Relaxed crystal structures

Gd3Sc5O12 (Ia-3d), relaxed in r2SCAN:
{"group": "Ia-3d", "cell": {"a": 12.865}, "sites": [["Gd", "24c", 0.125, 0, 0.25], ["Sc", "16a", 0, 0, 0], ["Sc", "24d", 0.375, 0, 0.25], ["O", "96h", 0.0248, 0.059, 0.6516]]}

GdBN2 (R-3c), relaxed in r2SCAN:
{"group": "R-3c", "cell": {"a": 11.897, "c": 6.74}, "sites": [["Gd", "18e", 0.4539, 0, 0.25], ["B", "18e", 0.1212, 0, 0.25], ["N", "18e", 0.2442, 0, 0.25], ["N", "18e", 0.8754, 0, 0.25]]}

Gd2SiI2 (P-3m1), relaxed in r2SCAN:
{"group": "P-3m1", "cell": {"a": 4.268, "c": 10.97}, "sites": [["Gd", "2d", "1/3", "2/3", 0.1439], ["Si", "1a", 0, 0, 0], ["I", "2d", "1/3", "2/3", 0.6721]]}

Gd2SiI2 (R-3m), relaxed in r2SCAN:
{"group": "R-3m", "cell": {"a": 4.268, "c": 32.772}, "sites": [["Si", "3a", 0, 0, 0], ["Gd", "6c", 0, 0, 0.3815], ["I", "6c", 0, 0, 0.2236]]}
